Relaxed structures from a DFT study of As substituting for Si at the Σ13 (510)[001] symmetric tilt grain boundary in diamond-cubic Si

They can include metastable forms and reference structures, such as a clean host or a free molecule. Learned potentials proposed many of the starting structures, and made any amorphous part.

A periodic cell (AsSi231, charge +1), relaxed in r2SCAN:
232
Lattice="10.8885 0 0 5.4442 13.8801 0 0 0 31.4618" pbc="T T T"
Si 5.045 6.421 0.22
Si 10.489 6.421 0.22
Si 5.801 10.14 0.284
Si 11.245 10.14 0.284
Si 4.027 8.532 0.518
Si 9.471 8.532 0.518
Si 3.292 4.96 0.941
Si 8.737 4.96 0.941
Si 5.907 2.291 1.014
Si 11.351 2.291 1.014
Si 6.97 6.299 1.738
Si 12.414 6.299 1.738
Si 8.003 12.911 1.993
Si 13.448 12.911 1.993
Si 6.308 11.19 2.31
Si 11.752 11.19 2.31
Si 4.546 3.691 2.414
Si 9.99 3.691 2.414
Si 8.403 8.02 2.611
Si 13.847 8.02 2.611
Si 1.583 1.037 2.748
Si 7.027 1.037 2.748
Si 9.876 12.277 3.321
Si 15.32 12.277 3.321
Si 5.811 5.301 3.489
Si 11.255 5.301 3.489
Si 3.055 2.569 3.849
Si 8.499 2.569 3.849
Si 7.234 9.667 3.834
Si 12.678 9.666 3.834
Si 4.373 6.981 4.295
Si 9.817 6.981 4.296
Si 0.257 0.053 4.413
Si 5.701 0.053 4.412
Si 1.767 4.22 4.983
Si 7.211 4.22 4.983
Si 8.605 11.178 4.981
Si 14.05 11.178 4.98
Si 5.792 8.572 5.366
Si 11.236 8.572 5.366
Si 4.383 1.598 5.534
Si 9.827 1.597 5.535
Si 7.153 12.812 5.944
Si 12.597 12.811 5.943
Si 3.082 5.898 5.961
Si 8.526 5.897 5.962
Si 5.793 3.19 6.564
Si 11.237 3.19 6.563
Si 4.502 10.131 6.568
Si 9.947 10.131 6.569
Si 7.138 7.491 7.003
Si 12.582 7.491 7.004
Si 3.048 0.495 7.099
Si 8.49 0.494 7.099
Si 4.435 4.842 7.563
Si 9.878 4.84 7.564
Si 5.824 11.768 7.605
Si 11.27 11.768 7.605
Si 8.547 9.05 8.115
Si 13.992 9.05 8.115
Si 1.712 2.1 8.156
Si 7.157 2.1 8.157
Si 5.77 6.446 8.622
Si 11.213 6.445 8.622
Si 9.862 13.329 8.715
Si 15.302 13.328 8.715
Si 3.07 3.752 9.155
Si 8.515 3.751 9.157
Si 7.224 10.688 9.151
Si 12.669 10.687 9.152
Si 5.805 1.043 9.759
Si 11.245 1.043 9.754
Si 4.431 8.01 9.777
Si 9.874 8.008 9.777
Si 7.106 5.344 10.187
Si 12.551 5.345 10.187
Si 8.518 12.245 10.351
Si 13.96 12.245 10.355
Si 4.495 2.726 10.734
Si 9.934 2.72 10.739
Si 5.887 9.64 10.742
Si 11.331 9.637 10.74
Si 2.98 6.889 11.31
Si 8.424 6.887 11.311
Si 7.093 13.834 11.414
Si 12.544 13.842 11.424
Si 5.779 4.375 11.875
Si 11.216 4.376 11.871
Si 4.509 11.145 11.889
Si 9.954 11.145 11.884
Si 3.072 1.647 12.212
Si 8.537 1.64 12.238
Si 7.153 8.542 12.404
Si 12.597 8.543 12.405
Si 4.308 5.909 12.974
Si 9.749 5.907 12.978
Si 5.68 12.802 13.1
Si 11.142 12.773 13.111
Si 1.837 3.268 13.304
Si 7.273 3.253 13.311
Si 9.03 9.629 13.413
Si 14.474 9.627 13.418
Si 5.285 7.91 13.736
Si 10.728 7.911 13.737
Si 4.309 0.676 13.912
Si 9.682 0.621 13.994
Si 11.415 2.025 14.742
Si 3.188 4.664 14.716
Si 8.629 4.654 14.714
Si 6.032 1.993 14.806
Si 6.732 12.25 15.194
Si 12.197 12.285 15.216
Si 8.543 10.676 15.447
Si 13.973 10.678 15.443
As 2.326 0.532 15.507
Si 7.767 0.514 15.523
Si 5.841 7.461 15.949
Si 11.285 7.466 15.95
Si 5.082 3.751 16.015
Si 10.53 3.757 16.036
Si 6.864 5.352 16.254
Si 12.311 5.359 16.254
Si 7.592 8.924 16.674
Si 13.042 8.922 16.675
Si 4.975 11.592 16.765
Si 10.433 11.588 16.75
Si 3.919 7.582 17.473
Si 9.362 7.585 17.471
Si 8.324 0.97 17.733
Si 2.889 0.968 17.781
Si 4.587 2.704 18.042
Si 10.013 2.693 18.049
Si 6.343 10.188 18.153
Si 11.789 10.184 18.153
Si 2.484 5.866 18.35
Si 7.927 5.866 18.349
Si 9.309 12.827 18.49
Si 14.742 12.848 18.495
Si 0.991 1.609 19.067
Si 6.453 1.606 19.059
Si 5.073 8.58 19.227
Si 10.517 8.578 19.226
Si 3.651 4.217 19.572
Si 9.095 4.219 19.574
Si 7.827 11.306 19.594
Si 13.272 11.31 19.591
Si 6.513 6.902 20.034
Si 11.957 6.901 20.035
Si 10.627 13.832 20.154
Si 16.07 13.823 20.16
Si 2.284 2.702 20.719
Si 7.723 2.706 20.72
Si 9.121 9.658 20.725
Si 14.564 9.661 20.723
Si 5.096 5.31 21.105
Si 10.54 5.31 21.105
Si 6.504 12.282 21.279
Si 11.944 12.283 21.275
Si 3.732 1.069 21.689
Si 9.174 1.071 21.687
Si 7.803 7.982 21.702
Si 13.248 7.984 21.701
Si 11.826 3.748 22.307
Si 6.384 3.752 22.309
Si 5.092 10.69 22.306
Si 10.536 10.691 22.306
Si 3.748 6.389 22.742
Si 9.193 6.389 22.744
Si 7.838 13.386 22.844
Si 13.28 13.387 22.84
Si 5.063 2.113 23.347
Si 10.505 2.112 23.347
Si 6.452 9.039 23.304
Si 11.897 9.04 23.304
Si 2.34 4.829 23.853
Si 7.784 4.83 23.856
Si 9.175 11.781 23.9
Si 14.617 11.782 23.897
Si 5.116 7.434 24.36
Si 10.561 7.435 24.361
Si 1.025 0.552 24.459
Si 6.469 0.552 24.459
Si 3.661 3.192 24.893
Si 9.106 3.192 24.893
Si 7.814 10.13 24.898
Si 13.259 10.13 24.897
Si 6.455 5.872 25.516
Si 11.899 5.871 25.515
Si 5.08 12.838 25.5
Si 10.526 12.838 25.501
Si 3.781 8.537 25.925
Si 9.226 8.538 25.926
Si 2.372 1.633 26.096
Si 7.817 1.633 26.096
Si 5.003 4.239 26.481
Si 10.447 4.239 26.481
Si 6.396 11.16 26.478
Si 11.841 11.16 26.479
Si 7.907 6.994 27.048
Si 13.351 6.993 27.047
Si 3.79 0.041 27.166
Si 9.235 0.041 27.166
Si 6.373 2.727 27.627
Si 11.818 2.728 27.627
Si 5.108 9.509 27.611
Si 10.552 9.509 27.612
Si 7.796 12.242 27.972
Si 13.241 12.242 27.972
Si 3.732 5.337 28.14
Si 9.176 5.337 28.14
Si 6.581 7.977 28.712
Si 12.025 7.976 28.712
Si 5.205 1.08 28.85
Si 10.649 1.08 28.85
Si 9.062 10.632 29.047
Si 14.506 10.632 29.047
Si 1.856 4.25 29.151
Si 7.3 4.25 29.151
Si 5.604 5.971 29.468
Si 11.048 5.971 29.468
Si 6.637 13.24 29.723
Si 12.082 13.24 29.723
Si 7.701 9.231 30.447
Si 13.145 9.23 30.447
Si 4.871 11.9 30.52
Si 10.315 11.9 30.52
Si 4.137 1.592 30.943
Si 9.581 1.592 30.943
Si 2.362 3.201 31.176
Si 7.807 3.201 31.176
Si 8.562 13.361 31.241
Si 14.007 13.361 31.241

A periodic cell (AsSi231, charge +1), relaxed in r2SCAN:
232
Lattice="10.8885 0 0 5.4442 13.8801 0 0 0 31.4618" pbc="T T T"
Si 5.044 6.421 0.218
Si 10.489 6.421 0.218
Si 5.801 10.141 0.283
Si 11.245 10.141 0.283
Si 4.026 8.533 0.517
Si 9.471 8.533 0.517
Si 3.292 4.96 0.941
Si 8.736 4.96 0.94
Si 5.907 2.291 1.013
Si 11.351 2.291 1.013
Si 6.969 6.3 1.737
Si 12.413 6.3 1.737
Si 8.003 12.912 1.992
Si 13.447 12.912 1.992
Si 6.307 11.191 2.308
Si 11.751 11.191 2.309
Si 4.546 3.692 2.413
Si 9.99 3.692 2.413
Si 8.402 8.021 2.609
Si 13.846 8.021 2.609
Si 1.582 1.038 2.748
Si 7.026 1.038 2.748
Si 9.875 12.278 3.32
Si 15.32 12.278 3.32
Si 5.81 5.303 3.489
Si 11.254 5.303 3.488
Si 3.055 2.57 3.849
Si 8.499 2.57 3.849
Si 7.234 9.669 3.833
Si 12.677 9.668 3.833
Si 4.371 6.982 4.294
Si 9.816 6.983 4.294
Si 0.256 0.055 4.413
Si 5.7 0.054 4.412
Si 1.765 4.22 4.981
Si 7.211 4.221 4.982
Si 8.604 11.181 4.98
Si 14.048 11.18 4.979
Si 5.79 8.574 5.363
Si 11.233 8.575 5.365
Si 4.382 1.598 5.534
Si 9.826 1.599 5.535
Si 7.153 12.814 5.945
Si 12.596 12.813 5.944
Si 3.079 5.899 5.959
Si 8.527 5.899 5.96
Si 5.793 3.19 6.563
Si 11.238 3.191 6.564
Si 4.502 10.133 6.566
Si 9.945 10.135 6.569
Si 7.138 7.494 6.999
Si 12.578 7.493 7.001
Si 3.047 0.497 7.101
Si 8.491 0.495 7.1
Si 4.431 4.841 7.56
Si 9.878 4.842 7.563
Si 5.822 11.772 7.605
Si 11.267 11.773 7.606
Si 8.543 9.053 8.114
Si 13.986 9.054 8.109
Si 1.711 2.102 8.159
Si 7.155 2.1 8.157
Si 5.77 6.444 8.614
Si 11.213 6.447 8.622
Si 9.86 13.334 8.72
Si 15.305 13.333 8.718
Si 8.519 3.747 9.155
Si 3.073 3.753 9.157
Si 7.227 10.697 9.151
Si 12.668 10.691 9.151
Si 5.806 1.046 9.762
Si 11.25 1.045 9.762
Si 4.428 8.007 9.765
Si 9.872 8.013 9.776
Si 7.102 5.34 10.177
Si 12.545 5.339 10.189
Si 8.513 12.254 10.358
Si 13.953 12.253 10.352
Si 4.485 2.722 10.742
Si 9.932 2.72 10.741
Si 5.867 9.648 10.728
Si 11.324 9.647 10.739
Si 2.975 6.897 11.3
Si 8.43 6.866 11.308
Si 7.097 13.845 11.43
Si 12.538 13.841 11.43
Si 5.796 4.364 11.874
Si 11.222 4.369 11.877
Si 4.521 11.172 11.885
Si 9.954 11.156 11.889
Si 3.094 1.64 12.241
Si 8.537 1.637 12.237
Si 12.581 8.534 12.402
Si 7.192 8.574 12.353
Si 4.269 5.861 12.959
Si 9.75 5.898 12.984
Si 5.689 12.812 13.121
Si 11.126 12.801 13.116
Si 7.273 3.241 13.321
Si 1.829 3.253 13.312
Si 9.041 9.636 13.432
Si 14.415 9.691 13.402
As 5.281 7.912 13.737
Si 10.721 7.902 13.745
Si 4.248 0.639 13.993
Si 9.697 0.647 13.991
Si 3.187 4.646 14.739
Si 8.638 4.64 14.717
Si 6.018 1.973 14.791
Si 11.466 1.985 14.791
Si 6.749 12.297 15.215
Si 12.196 12.288 15.208
Si 8.526 10.695 15.448
Si 2.328 0.524 15.516
Si 7.776 0.517 15.514
Si 13.977 10.682 15.471
Si 5.089 3.728 16.024
Si 10.531 3.735 16.024
Si 5.855 7.446 16.002
Si 11.283 7.456 15.955
Si 6.868 5.328 16.248
Si 12.299 5.346 16.261
Si 7.604 8.935 16.673
Si 13.031 8.919 16.675
Si 10.431 11.591 16.749
Si 4.99 11.597 16.756
Si 3.902 7.583 17.481
Si 9.359 7.58 17.472
Si 2.883 0.969 17.731
Si 8.327 0.968 17.729
Si 10.022 2.687 18.049
Si 4.579 2.687 18.052
Si 6.344 10.19 18.153
Si 11.785 10.19 18.154
Si 7.925 5.864 18.349
Si 2.48 5.853 18.353
Si 9.306 12.845 18.485
Si 14.747 12.845 18.489
Si 1.011 1.602 19.059
Si 6.456 1.601 19.059
Si 5.079 8.578 19.227
Si 10.517 8.579 19.225
Si 3.654 4.21 19.575
Si 9.095 4.21 19.57
Si 7.835 11.312 19.589
Si 13.276 11.312 19.589
Si 6.512 6.898 20.038
Si 11.955 6.9 20.034
Si 10.63 13.826 20.152
Si 16.075 13.827 20.153
Si 2.28 2.7 20.72
Si 7.724 2.701 20.719
Si 9.121 9.66 20.723
Si 14.563 9.659 20.72
Si 5.095 5.306 21.107
Si 10.537 5.307 21.103
Si 6.505 12.282 21.273
Si 11.948 12.283 21.275
Si 3.734 1.068 21.684
Si 9.178 1.069 21.684
Si 7.806 7.983 21.701
Si 13.248 7.982 21.7
Si 6.385 3.748 22.308
Si 11.827 3.748 22.307
Si 5.094 10.689 22.301
Si 10.538 10.69 22.304
Si 3.748 6.388 22.743
Si 9.193 6.388 22.742
Si 7.84 13.385 22.839
Si 13.284 13.386 22.839
Si 5.062 2.11 23.345
Si 10.506 2.111 23.345
Si 6.452 9.039 23.303
Si 11.897 9.039 23.303
Si 2.339 4.829 23.854
Si 7.784 4.829 23.855
Si 9.175 11.78 23.897
Si 14.619 11.78 23.895
Si 5.117 7.434 24.36
Si 10.561 7.434 24.359
Si 1.026 0.551 24.456
Si 6.471 0.551 24.457
Si 3.662 3.191 24.891
Si 9.107 3.191 24.892
Si 7.815 10.13 24.896
Si 13.26 10.13 24.895
Si 6.455 5.871 25.515
Si 11.9 5.871 25.515
Si 5.082 12.837 25.498
Si 10.527 12.837 25.499
Si 3.782 8.537 25.925
Si 9.226 8.537 25.924
Si 2.373 1.632 26.094
Si 7.817 1.632 26.094
Si 5.002 4.238 26.479
Si 10.447 4.238 26.48
Si 6.397 11.159 26.477
Si 11.842 11.159 26.477
Si 7.907 6.993 27.047
Si 13.351 6.993 27.047
Si 3.791 0.041 27.164
Si 9.235 0.04 27.163
Si 6.374 2.727 27.625
Si 11.818 2.727 27.625
Si 5.109 9.509 27.61
Si 10.553 9.509 27.61
Si 7.797 12.242 27.971
Si 13.241 12.241 27.971
Si 3.732 5.337 28.139
Si 9.176 5.337 28.139
Si 6.581 7.976 28.711
Si 12.025 7.976 28.711
Si 5.205 1.08 28.849
Si 10.649 1.08 28.848
Si 9.062 10.632 29.046
Si 14.507 10.632 29.046
Si 1.855 4.25 29.15
Si 7.3 4.25 29.149
Si 5.604 5.971 29.467
Si 11.048 5.971 29.467
Si 6.637 13.24 29.722
Si 12.082 13.24 29.722
Si 7.701 9.231 30.446
Si 13.145 9.231 30.446
Si 4.871 11.9 30.519
Si 10.315 11.9 30.519
Si 4.137 1.592 30.942
Si 9.581 1.592 30.942
Si 2.362 3.201 31.175
Si 7.806 3.201 31.175
Si 8.562 13.361 31.24
Si 14.006 13.361 31.24

A periodic cell (AsSi231, charge +1), relaxed in r2SCAN:
232
Lattice="10.8885 0 0 5.4442 13.8801 0 0 0 31.4618" pbc="T T T"
Si 5.045 6.422 0.217
Si 10.489 6.422 0.217
Si 5.802 10.142 0.282
Si 11.246 10.142 0.282
Si 4.027 8.534 0.515
Si 9.472 8.534 0.516
Si 3.293 4.961 0.94
Si 8.737 4.961 0.94
Si 5.907 2.291 1.013
Si 11.351 2.292 1.012
Si 6.97 6.301 1.736
Si 12.414 6.3 1.737
Si 8.004 12.913 1.991
Si 13.448 12.913 1.991
Si 6.308 11.192 2.308
Si 11.752 11.192 2.307
Si 4.546 3.692 2.413
Si 9.99 3.692 2.412
Si 8.403 8.022 2.608
Si 13.848 8.021 2.608
Si 1.583 1.039 2.747
Si 7.027 1.037 2.75
Si 9.876 12.279 3.319
Si 15.321 12.279 3.319
Si 5.812 5.303 3.487
Si 11.255 5.302 3.488
Si 3.056 2.57 3.848
Si 8.5 2.571 3.849
Si 7.235 9.669 3.833
Si 12.679 9.669 3.831
Si 4.373 6.983 4.292
Si 9.816 6.982 4.293
Si 0.257 0.056 4.412
Si 5.701 0.053 4.415
Si 1.766 4.22 4.981
Si 7.21 4.221 4.981
Si 8.604 11.183 4.979
Si 14.049 11.181 4.978
Si 5.792 8.574 5.363
Si 11.235 8.575 5.36
Si 4.382 1.599 5.535
Si 9.826 1.599 5.534
Si 7.153 12.817 5.945
Si 12.598 12.811 5.948
Si 3.083 5.898 5.957
Si 8.526 5.898 5.959
Si 5.794 3.191 6.563
Si 11.238 3.19 6.564
Si 4.505 10.136 6.564
Si 9.947 10.133 6.565
Si 7.137 7.493 7.001
Si 12.581 7.492 6.995
Si 3.048 0.499 7.103
Si 8.491 0.497 7.1
Si 4.431 4.841 7.56
Si 9.874 4.838 7.561
Si 5.825 11.773 7.605
Si 11.264 11.77 7.609
Si 8.545 9.057 8.11
Si 13.991 9.05 8.105
Si 1.709 2.104 8.162
Si 7.155 2.101 8.158
Si 5.771 6.441 8.618
Si 11.214 6.446 8.61
Si 9.861 13.334 8.72
Si 15.306 13.333 8.716
Si 7.226 10.694 9.15
Si 12.683 10.694 9.15
Si 8.517 3.749 9.158
Si 3.075 3.754 9.16
Si 5.804 1.048 9.761
Si 11.25 1.042 9.764
Si 4.441 8.024 9.764
Si 9.863 7.991 9.77
Si 7.1 5.339 10.186
Si 12.532 5.34 10.185
Si 8.514 12.251 10.354
Si 13.953 12.263 10.357
Si 4.484 2.72 10.744
Si 9.931 2.718 10.741
Si 5.89 9.648 10.741
Si 11.285 9.666 10.703
Si 3.021 6.851 11.285
Si 8.417 6.881 11.312
Si 7.094 13.838 11.433
Si 12.536 13.85 11.432
Si 5.776 4.369 11.874
Si 11.227 4.361 11.88
Si 4.516 11.167 11.874
Si 9.955 11.168 11.906
Si 3.089 1.636 12.24
Si 8.534 1.645 12.242
Si 7.155 8.543 12.401
As 12.598 8.545 12.407
Si 4.303 5.896 12.998
Si 9.742 5.884 12.968
Si 5.68 12.805 13.124
Si 11.132 12.814 13.122
Si 1.826 3.244 13.32
Si 7.266 3.253 13.319
Si 9.018 9.645 13.421
Si 14.537 9.659 13.444
Si 5.297 7.896 13.743
Si 10.67 7.894 13.772
Si 4.246 0.645 13.996
Si 9.688 0.644 13.994
Si 3.183 4.64 14.727
Si 8.63 4.649 14.724
Si 6.016 1.983 14.793
Si 11.458 1.98 14.793
Si 6.748 12.29 15.214
Si 12.186 12.298 15.217
Si 2.323 0.521 15.518
Si 7.769 0.525 15.518
Si 8.525 10.685 15.456
Si 13.956 10.69 15.46
Si 5.088 3.738 16.025
Si 10.529 3.737 16.023
Si 5.841 7.459 15.963
Si 11.298 7.455 15.968
Si 6.861 5.349 16.256
Si 12.306 5.34 16.259
Si 7.593 8.923 16.675
Si 13.043 8.921 16.68
Si 4.984 11.592 16.751
Si 10.424 11.594 16.753
Si 3.917 7.579 17.478
Si 9.358 7.584 17.474
Si 2.882 0.971 17.73
Si 8.326 0.972 17.731
Si 4.578 2.69 18.05
Si 10.022 2.69 18.05
Si 6.342 10.189 18.153
Si 11.785 10.192 18.151
Si 7.929 5.86 18.349
Si 2.484 5.86 18.353
Si 9.303 12.848 18.488
Si 14.746 12.846 18.485
Si 1.011 1.604 19.059
Si 6.455 1.604 19.059
Si 5.076 8.58 19.228
Si 10.522 8.58 19.225
Si 3.654 4.213 19.574
Si 9.098 4.213 19.573
Si 7.831 11.314 19.588
Si 13.276 11.312 19.588
Si 6.515 6.901 20.034
Si 11.957 6.9 20.035
Si 16.075 13.827 20.15
Si 10.63 13.829 20.152
Si 2.28 2.702 20.72
Si 7.725 2.703 20.719
Si 9.12 9.662 20.72
Si 14.564 9.662 20.722
Si 5.096 5.309 21.105
Si 10.539 5.309 21.105
Si 6.504 12.284 21.274
Si 11.948 12.284 21.273
Si 3.734 1.07 21.684
Si 9.178 1.069 21.682
Si 7.806 7.984 21.7
Si 13.25 7.984 21.701
Si 6.385 3.75 22.308
Si 11.829 3.75 22.308
Si 5.094 10.692 22.303
Si 10.538 10.691 22.302
Si 3.75 6.39 22.742
Si 9.194 6.39 22.742
Si 7.84 13.387 22.839
Si 13.284 13.387 22.838
Si 5.063 2.112 23.345
Si 10.507 2.112 23.344
Si 6.454 9.04 23.302
Si 11.897 9.04 23.302
Si 2.341 4.83 23.854
Si 7.785 4.83 23.854
Si 9.175 11.781 23.895
Si 14.62 11.782 23.896
Si 5.118 7.435 24.359
Si 10.562 7.435 24.359
Si 1.027 0.552 24.456
Si 6.471 0.552 24.456
Si 3.663 3.192 24.891
Si 9.107 3.192 24.89
Si 7.816 10.131 24.895
Si 13.26 10.131 24.895
Si 6.456 5.872 25.515
Si 11.901 5.872 25.514
Si 5.083 12.839 25.498
Si 10.527 12.838 25.497
Si 3.782 8.538 25.924
Si 9.226 8.538 25.924
Si 2.373 1.633 26.093
Si 7.818 1.633 26.093
Si 5.004 4.24 26.479
Si 10.448 4.239 26.479
Si 6.398 11.161 26.476
Si 11.842 11.161 26.476
Si 7.908 6.994 27.046
Si 13.352 6.994 27.046
Si 3.791 0.042 27.163
Si 9.236 0.042 27.163
Si 6.375 2.728 27.625
Si 11.819 2.728 27.625
Si 5.109 9.51 27.61
Si 10.553 9.51 27.61
Si 7.797 12.242 27.97
Si 13.242 12.243 27.97
Si 3.732 5.338 28.138
Si 9.177 5.337 28.139
Si 6.582 7.977 28.711
Si 12.026 7.977 28.71
Si 5.205 1.081 28.848
Si 10.65 1.081 28.848
Si 9.063 10.633 29.045
Si 14.507 10.633 29.045
Si 1.856 4.251 29.149
Si 7.3 4.251 29.149
Si 5.605 5.971 29.466
Si 11.049 5.971 29.466
Si 6.638 13.241 29.721
Si 12.082 13.241 29.721
Si 7.702 9.232 30.445
Si 13.146 9.232 30.445
Si 4.872 11.901 30.519
Si 10.316 11.901 30.519
Si 4.138 1.593 30.941
Si 9.582 1.593 30.941
Si 2.363 3.202 31.174
Si 7.807 3.201 31.175
Si 8.563 13.362 31.239
Si 14.007 13.362 31.239

A periodic cell (AsSi231, charge +1), relaxed in r2SCAN:
232
Lattice="10.8885 0 0 5.4442 13.8801 0 0 0 31.4618" pbc="T T T"
Si 5.045 6.422 0.218
Si 10.489 6.421 0.218
Si 5.802 10.141 0.283
Si 11.246 10.141 0.283
Si 4.027 8.534 0.517
Si 9.472 8.533 0.516
Si 3.292 4.961 0.941
Si 8.736 4.96 0.941
Si 5.907 2.292 1.012
Si 11.351 2.292 1.013
Si 6.97 6.301 1.738
Si 12.414 6.3 1.737
Si 8.004 12.913 1.992
Si 13.448 12.913 1.991
Si 6.308 11.191 2.308
Si 11.752 11.192 2.308
Si 4.546 3.692 2.413
Si 9.991 3.692 2.414
Si 8.403 8.021 2.609
Si 13.846 8.021 2.61
Si 1.583 1.039 2.748
Si 7.027 1.039 2.748
Si 9.876 12.279 3.32
Si 15.32 12.278 3.319
Si 5.811 5.302 3.489
Si 11.255 5.303 3.489
Si 3.055 2.571 3.849
Si 7.235 9.668 3.833
Si 12.675 9.668 3.834
Si 8.499 2.571 3.85
Si 4.371 6.982 4.294
Si 9.815 6.983 4.295
Si 0.256 0.055 4.411
Si 5.7 0.057 4.412
Si 1.766 4.221 4.982
Si 7.21 4.222 4.984
Si 8.606 11.181 4.979
Si 14.047 11.181 4.977
Si 5.792 8.572 5.362
Si 11.232 8.574 5.367
Si 4.383 1.601 5.535
Si 9.828 1.599 5.535
Si 7.155 12.816 5.941
Si 12.596 12.813 5.943
Si 3.082 5.898 5.96
Si 8.526 5.899 5.961
Si 5.793 3.194 6.566
Si 11.237 3.193 6.564
Si 4.501 10.131 6.562
Si 9.943 10.133 6.572
Si 7.136 7.494 7.002
Si 12.577 7.489 7.001
Si 3.047 0.498 7.1
Si 8.485 0.499 7.098
Si 4.431 4.844 7.565
Si 9.876 4.843 7.563
Si 5.823 11.769 7.597
Si 11.266 11.775 7.604
Si 8.543 9.05 8.121
Si 13.992 9.048 8.106
Si 1.714 2.104 8.156
Si 7.155 2.104 8.16
Si 5.774 6.446 8.622
Si 11.213 6.445 8.623
Si 9.859 13.332 8.719
Si 15.32 13.341 8.706
Si 12.658 10.672 9.147
Si 3.074 3.751 9.161
Si 8.515 3.755 9.158
Si 7.225 10.705 9.151
Si 5.806 1.042 9.76
Si 11.249 1.056 9.761
Si 4.413 7.998 9.775
Si 9.873 8.007 9.78
Si 7.101 5.343 10.191
Si 12.545 5.34 10.19
Si 13.919 12.282 10.307
Si 8.519 12.25 10.361
Si 4.489 2.719 10.744
Si 9.931 2.728 10.742
Si 5.914 9.594 10.724
Si 11.319 9.644 10.746
Si 2.976 6.88 11.319
Si 8.424 6.885 11.312
Si 7.103 13.849 11.415
Si 12.532 13.85 11.448
Si 5.777 4.37 11.878
Si 11.22 4.374 11.879
As 4.513 11.158 11.893
Si 9.955 11.156 11.897
Si 3.092 1.644 12.244
Si 8.532 1.65 12.237
Si 7.162 8.542 12.426
Si 12.589 8.538 12.398
Si 4.301 5.896 12.982
Si 9.746 5.904 12.983
Si 11.122 12.8 13.125
Si 5.711 12.859 13.147
Si 1.822 3.252 13.316
Si 7.264 3.252 13.319
Si 9.039 9.635 13.427
Si 14.457 9.596 13.467
Si 5.292 7.894 13.743
Si 10.727 7.908 13.743
Si 4.247 0.642 13.995
Si 9.67 0.656 13.999
Si 3.185 4.647 14.722
Si 8.629 4.649 14.72
Si 6.011 1.985 14.793
Si 11.462 1.978 14.787
Si 6.754 12.274 15.232
Si 12.185 12.294 15.219
Si 2.324 0.515 15.512
Si 7.757 0.524 15.527
Si 8.532 10.673 15.455
Si 13.972 10.704 15.461
Si 5.084 3.741 16.023
Si 10.527 3.735 16.02
Si 5.843 7.459 15.963
Si 11.285 7.454 15.954
Si 6.862 5.346 16.255
Si 12.305 5.344 16.254
Si 7.597 8.918 16.68
Si 13.044 8.915 16.663
Si 4.984 11.591 16.765
Si 10.425 11.59 16.756
Si 3.917 7.579 17.475
Si 9.363 7.578 17.475
Si 2.88 0.966 17.73
Si 8.326 0.971 17.736
Si 4.577 2.688 18.046
Si 10.023 2.69 18.049
Si 11.794 10.186 18.144
Si 6.346 10.184 18.157
Si 2.483 5.858 18.349
Si 7.928 5.86 18.35
Si 9.304 12.844 18.49
Si 14.747 12.848 18.493
Si 1.01 1.603 19.059
Si 6.453 1.604 19.06
Si 5.075 8.576 19.228
Si 10.525 8.578 19.223
Si 3.654 4.212 19.572
Si 9.098 4.213 19.572
Si 7.833 11.311 19.592
Si 13.277 11.31 19.588
Si 6.515 6.898 20.035
Si 11.96 6.898 20.034
Si 10.63 13.827 20.153
Si 16.076 13.828 20.155
Si 2.282 2.701 20.719
Si 7.725 2.702 20.72
Si 9.126 9.66 20.72
Si 14.565 9.66 20.723
Si 5.096 5.307 21.104
Si 10.54 5.308 21.104
Si 6.505 12.283 21.276
Si 11.949 12.282 21.273
Si 3.734 1.069 21.685
Si 9.178 1.069 21.685
Si 7.808 7.983 21.698
Si 13.25 7.982 21.701
Si 6.386 3.749 22.308
Si 11.83 3.749 22.307
Si 5.095 10.69 22.304
Si 10.54 10.69 22.304
Si 3.751 6.388 22.742
Si 9.195 6.389 22.742
Si 7.841 13.386 22.841
Si 13.284 13.385 22.839
Si 5.063 2.111 23.345
Si 10.508 2.112 23.345
Si 6.456 9.039 23.301
Si 11.899 9.039 23.303
Si 2.341 4.829 23.854
Si 7.785 4.83 23.854
Si 9.177 11.781 23.897
Si 14.62 11.781 23.897
Si 5.119 7.434 24.359
Si 10.562 7.434 24.36
Si 1.027 0.552 24.457
Si 6.472 0.551 24.456
Si 3.663 3.191 24.891
Si 9.107 3.192 24.891
Si 7.817 10.13 24.895
Si 13.261 10.13 24.896
Si 6.457 5.872 25.515
Si 11.901 5.871 25.515
Si 5.083 12.838 25.499
Si 10.528 12.838 25.499
Si 3.783 8.537 25.924
Si 9.227 8.537 25.924
Si 2.374 1.633 26.094
Si 7.818 1.632 26.093
Si 5.004 4.239 26.479
Si 10.448 4.239 26.479
Si 6.398 11.16 26.476
Si 11.843 11.16 26.477
Si 7.908 6.994 27.047
Si 13.353 6.993 27.046
Si 3.792 0.041 27.164
Si 9.236 0.041 27.164
Si 6.375 2.727 27.625
Si 11.819 2.727 27.625
Si 5.11 9.509 27.61
Si 10.554 9.509 27.61
Si 7.798 12.242 27.971
Si 13.242 12.242 27.971
Si 3.733 5.337 28.139
Si 9.177 5.337 28.139
Si 6.582 7.977 28.711
Si 12.026 7.976 28.711
Si 5.206 1.081 28.848
Si 10.65 1.081 28.848
Si 9.063 10.632 29.046
Si 14.508 10.632 29.046
Si 1.857 4.251 29.15
Si 7.301 4.251 29.149
Si 5.605 5.971 29.467
Si 11.049 5.971 29.467
Si 6.638 13.24 29.722
Si 12.082 13.24 29.722
Si 7.702 9.231 30.446
Si 13.146 9.232 30.446
Si 4.872 11.901 30.519
Si 10.316 11.901 30.519
Si 4.137 1.593 30.942
Si 9.582 1.593 30.942
Si 2.363 3.202 31.175
Si 7.807 3.201 31.175
Si 8.563 13.362 31.24
Si 14.007 13.362 31.239
